Relaxed structures from a DFT study of Al vacancy in Al3Ti (I4/mmm)

They can include metastable forms and reference structures, such as a clean host or a free molecule. Learned potentials proposed many of the starting structures, and made any amorphous part.

A periodic cell (Al80Ti27), relaxed in r2SCAN:
107
Lattice="-11.474 0 0 0 11.474 0 5.737 -5.737 -12.8422" pbc="T T T"
Ti -5.735 -5.734 -12.839
Ti -1.915 -5.734 -12.839
Al -3.825 -3.824 -12.831
Ti -5.735 -1.914 -12.839
Ti -1.915 -1.914 -12.839
Al -5.737 -3.824 -10.693
Al -1.912 -3.825 -10.693
Al 1.912 -3.824 -10.702
Al -3.825 -1.912 -10.693
Al -0.001 -1.911 -10.702
Al 3.825 -1.911 -10.702
Al -5.738 -0.001 -10.701
Al -1.912 -0.001 -10.701
Al 1.912 0 -10.709
Al -3.824 1.913 -10.701
Al 0 1.913 -10.709
Al 3.825 1.912 -10.709
Al -5.738 3.826 -10.701
Al -1.912 3.826 -10.702
Al 1.912 3.825 -10.71
Al -3.825 5.737 -10.693
Al -0.001 5.736 -10.702
Al 3.826 5.736 -10.702
Ti -7.648 -3.824 -8.559
Ti -0.001 -3.825 -8.559
Al 1.912 -1.912 -8.56
Ti -3.825 -0.001 -8.559
Ti 0.002 0.002 -8.563
Ti 3.822 0.002 -8.563
Al -5.737 1.913 -8.56
Al -1.912 1.913 -8.56
Al 1.912 1.912 -8.572
Ti -3.825 3.826 -8.559
Ti 0.002 3.823 -8.564
Ti 3.822 3.822 -8.564
Al 1.912 5.737 -8.56
Ti -3.825 7.65 -8.551
Al -5.735 -1.914 -8.542
Al -1.914 -1.914 -8.542
Al -5.735 5.739 -8.541
Al -1.914 5.739 -8.542
Al -7.652 -1.912 -6.42
Al -3.824 -1.923 -6.394
Al 0.003 -1.913 -6.42
Al -5.736 0.003 -6.42
Al -1.912 0.003 -6.42
Al 1.912 0.002 -6.424
Al -7.651 1.913 -6.424
Al -3.824 1.913 -6.422
Al 0.002 1.913 -6.424
Al -5.736 3.822 -6.42
Al -1.913 3.822 -6.42
Al 1.913 3.824 -6.424
Al -7.652 5.738 -6.42
Al -3.825 5.748 -6.394
Al 0.003 5.738 -6.42
Al -5.726 7.65 -6.394
Al -1.923 7.649 -6.394
Al 1.913 7.65 -6.423
Ti -5.752 -1.896 -4.28
Ti -1.896 -1.896 -4.28
Al -7.658 0.009 -4.281
Al -3.824 -0.028 -4.28
Al 0.009 0.009 -4.28
Ti -5.728 1.913 -4.28
Ti -1.921 1.913 -4.28
Ti 1.912 1.913 -4.28
Al -7.658 3.816 -4.28
Al 0.009 3.817 -4.281
Al -3.825 3.854 -4.28
Ti -5.753 5.722 -4.281
Ti -1.897 5.722 -4.28
Ti 1.913 5.747 -4.28
Al -0.028 7.649 -4.281
Al -7.62 7.65 -4.281
Ti 1.912 9.553 -4.28
Al -3.825 5.748 -2.167
Al -5.727 7.65 -2.167
Al -1.923 7.65 -2.167
Al -3.825 9.552 -2.166
Al -9.562 0.002 -2.137
Al -5.736 0.003 -2.141
Al -1.912 0.003 -2.14
Al -7.651 1.913 -2.137
Al -3.824 1.913 -2.138
Al 0.002 1.913 -2.137
Al -9.561 3.823 -2.137
Al -5.736 3.822 -2.141
Al -1.913 3.823 -2.141
Al -7.652 5.738 -2.141
Al 0.003 5.738 -2.141
Al -9.561 7.65 -2.138
Al -7.652 9.562 -2.14
Al 0.003 9.562 -2.14
Ti -3.825 -0.001 -0.002
Al -5.737 1.913 -0.001
Al -1.912 1.913 -0.001
Ti -3.825 3.826 -0.002
Al -9.561 5.737 -0.001
Al -5.735 5.739 -0.019
Al -1.914 5.739 -0.019
Ti -7.648 7.65 -0.002
Ti -3.825 7.649 -0.009
Ti -0.001 7.649 -0.001
Al -9.562 9.563 -0.001
Al -5.735 9.56 -0.019
Al -1.914 9.56 -0.019

A periodic cell (Al80Ti27), relaxed in r2SCAN:
107
Lattice="-11.474 0 0 0 11.474 0 5.737 -5.737 -12.8422" pbc="T T T"
Ti -5.734 -5.729 -12.831
Al -3.824 -3.824 -12.83
Ti -1.919 -1.914 -12.831
Ti 5.736 -1.91 -12.838
Al -5.737 -3.822 -10.692
Al -1.909 -3.822 -10.693
Al 1.911 -3.822 -10.702
Al -3.826 -1.911 -10.693
Al 0.001 -1.912 -10.702
Al 3.826 -1.911 -10.704
Al -5.737 0 -10.704
Al -1.909 -0.002 -10.702
Al 1.911 -0.002 -10.711
Al -3.826 1.915 -10.702
Al 0 1.915 -10.712
Al 3.828 1.915 -10.711
Al -5.736 3.825 -10.702
Al -1.911 3.826 -10.701
Al 1.911 3.826 -10.712
Al -3.826 5.735 -10.693
Al 0 5.737 -10.701
Al 3.828 5.735 -10.702
Al -5.74 -1.909 -8.553
Al 1.906 -1.913 -8.558
Ti -7.648 0 -8.557
Ti 0.003 0.008 -8.573
Al -5.735 1.92 -8.557
Al -1.916 1.912 -8.562
Al 1.913 1.913 -8.575
Ti -3.82 3.831 -8.558
Ti -0.001 3.827 -8.566
Ti 3.818 3.823 -8.573
Al 1.914 5.741 -8.562
Ti -0.005 7.646 -8.558
Al -1.904 -1.909 -8.549
Ti -3.826 -0.008 -8.546
Al -5.739 5.729 -8.549
Al -1.915 5.741 -8.54
Ti -7.64 7.652 -8.546
Ti -3.828 7.654 -8.526
Al -7.7 -1.901 -6.45
Al -3.788 -1.887 -6.449
Al 0.017 -1.91 -6.426
Al -1.896 0.014 -6.419
Al 1.911 0.014 -6.419
Al -5.748 0.051 -6.449
Al -7.662 1.914 -6.418
Al -3.817 1.905 -6.416
Al 0.004 1.916 -6.421
Al -5.738 3.809 -6.426
Al -1.912 3.822 -6.417
Al 1.91 3.822 -6.421
Al -7.662 5.722 -6.419
Al -3.828 5.731 -6.376
Al 0.003 5.738 -6.417
Al -5.762 7.614 -6.449
Al 1.92 7.642 -6.416
Al -1.905 7.654 -6.376
Ti -9.553 -1.912 -4.281
Ti -1.865 -1.88 -4.281
Al -3.965 -0.161 -4.28
Al -7.535 -0.113 -4.281
Al 0.022 0.007 -4.281
Ti -9.543 1.895 -4.281
Ti -5.736 1.905 -4.281
Ti -1.934 1.87 -4.281
Al -7.655 3.803 -4.281
Al -3.822 3.801 -4.281
Al 0.003 3.822 -4.281
Ti -5.768 5.691 -4.281
Ti -1.913 5.739 -4.281
Ti -9.518 5.76 -4.281
Al 0.025 7.647 -4.281
Al -7.488 7.791 -4.281
Ti -3.97 7.796 -4.282
Al -3.829 5.731 -2.186
Al -1.905 7.654 -2.186
Al -9.563 0.014 -2.144
Al -1.897 0.014 -2.143
Al -5.748 0.051 -2.113
Al -7.662 1.914 -2.144
Al -3.817 1.906 -2.146
Al 0.004 1.916 -2.141
Al -9.564 3.822 -2.141
Al -5.738 3.809 -2.136
Al -1.912 3.822 -2.146
Al -7.662 5.722 -2.144
Al 0.003 5.738 -2.146
Al -9.554 7.642 -2.146
Al -5.761 7.614 -2.113
Al -7.7 9.573 -2.113
Al -3.788 9.587 -2.113
Al 0.017 9.564 -2.136
Ti -7.648 0 -0.005
Ti -3.826 -0.008 -0.016
Al -5.735 1.92 -0.004
Al -1.916 1.912 -0.001
Ti -3.82 3.831 -0.005
Al -9.56 5.741 -0.001
Al -5.739 5.729 -0.013
Al -1.915 5.741 -0.023
Ti -0.005 7.646 -0.004
Ti -7.641 7.652 -0.016
Ti -3.828 7.654 -0.036
Al -9.568 9.561 -0.005
Al -5.74 9.565 -0.01
Al -1.904 9.564 -0.013

A periodic cell (Al80Ti27), relaxed in r2SCAN:
107
Lattice="-11.474 0 0 0 11.474 0 5.737 -5.737 -12.8422" pbc="T T T"
Ti -5.736 -1.912 -12.84
Ti -1.914 -1.912 -12.84
Al -5.733 -3.826 -10.696
Al -1.916 -3.826 -10.696
Al 1.912 -3.823 -10.703
Al -3.825 -1.912 -10.695
Al -0.005 -1.912 -10.695
Al 3.83 -1.912 -10.695
Al -5.733 0.002 -10.696
Al -1.916 0.002 -10.696
Al 1.912 -0.001 -10.703
Al -3.825 1.923 -10.709
Al 0.002 1.912 -10.702
Al 3.823 1.912 -10.702
Al -5.742 3.825 -10.701
Al -1.907 3.825 -10.701
Al 1.912 3.825 -10.7
Al -3.825 5.726 -10.708
Al 0.002 5.738 -10.702
Al 3.823 5.738 -10.702
Ti -0.001 -3.82 -8.562
Ti 3.825 -3.82 -8.562
Al 1.912 -1.912 -8.559
Ti -3.825 0.016 -8.565
Ti -0.001 -0.004 -8.562
Ti 3.825 -0.004 -8.562
Al -5.74 1.912 -8.555
Al -1.909 1.912 -8.555
Al 1.912 1.909 -8.553
Ti -3.825 3.825 -8.562
Ti 0.004 3.825 -8.561
Ti 3.821 3.825 -8.561
Al -5.74 5.738 -8.555
Al -1.909 5.738 -8.555
Al 1.912 5.74 -8.554
Ti -3.825 7.634 -8.565
Al -5.719 -1.912 -8.513
Al -1.931 -1.912 -8.513
Al -7.636 -1.912 -6.414
Al -0.013 -1.912 -6.414
Al -5.695 -0.042 -6.421
Al -1.954 -0.042 -6.421
Al 1.912 -0.001 -6.419
Al -7.632 1.896 -6.421
Al -3.825 1.899 -6.428
Al -0.017 1.896 -6.421
Al -5.736 3.825 -6.423
Al -1.913 3.825 -6.423
Al 1.912 3.825 -6.421
Al -7.633 5.754 -6.421
Al -3.825 5.751 -6.428
Al -0.017 5.754 -6.421
Al -5.695 7.691 -6.421
Al -1.954 7.691 -6.421
Al 1.912 7.65 -6.419
Ti 1.912 -1.912 -4.28
Al -7.649 0.003 -4.287
Al -3.825 -0.018 -4.329
Al 0 0.003 -4.287
Ti -5.733 1.912 -4.28
Ti -1.916 1.912 -4.28
Ti 1.912 1.916 -4.281
Al -7.646 3.825 -4.288
Al -3.825 3.825 -4.283
Al -0.003 3.825 -4.288
Ti -5.733 5.738 -4.28
Ti -1.916 5.738 -4.28
Ti 1.912 5.733 -4.281
Al -7.649 7.647 -4.287
Al 0 7.647 -4.287
Al -3.825 7.668 -4.329
Ti -5.752 9.562 -4.277
Ti -1.897 9.562 -4.277
Al -9.562 0.006 -2.141
Al -5.738 -0.004 -2.146
Al -1.911 -0.004 -2.146
Al -7.649 1.915 -2.14
Al -3.825 1.908 -2.146
Al -0.001 1.915 -2.14
Al -9.562 3.825 -2.142
Al -5.736 3.825 -2.139
Al -1.914 3.825 -2.139
Al -7.649 5.735 -2.14
Al -3.825 5.742 -2.146
Al -0.001 5.735 -2.14
Al -9.562 7.644 -2.141
Al -5.738 7.653 -2.146
Al -1.911 7.653 -2.146
Al -7.66 9.562 -2.133
Al -3.825 9.562 -2.147
Al 0.011 9.562 -2.133
Ti -7.648 0.002 0
Ti -3.825 -0.001 -0.002
Ti -0.002 0.002 0
Al -9.562 1.913 0
Al -5.737 1.913 0
Al -1.913 1.913 0
Ti -3.825 3.825 0
Al -9.562 5.737 0
Al -5.737 5.737 0
Al -1.913 5.737 0
Ti -7.648 7.648 0
Ti -0.002 7.648 0
Ti -3.825 7.651 -0.002
Al -9.562 9.562 0
Al -5.737 9.562 0.001
Al -1.912 9.562 0.001
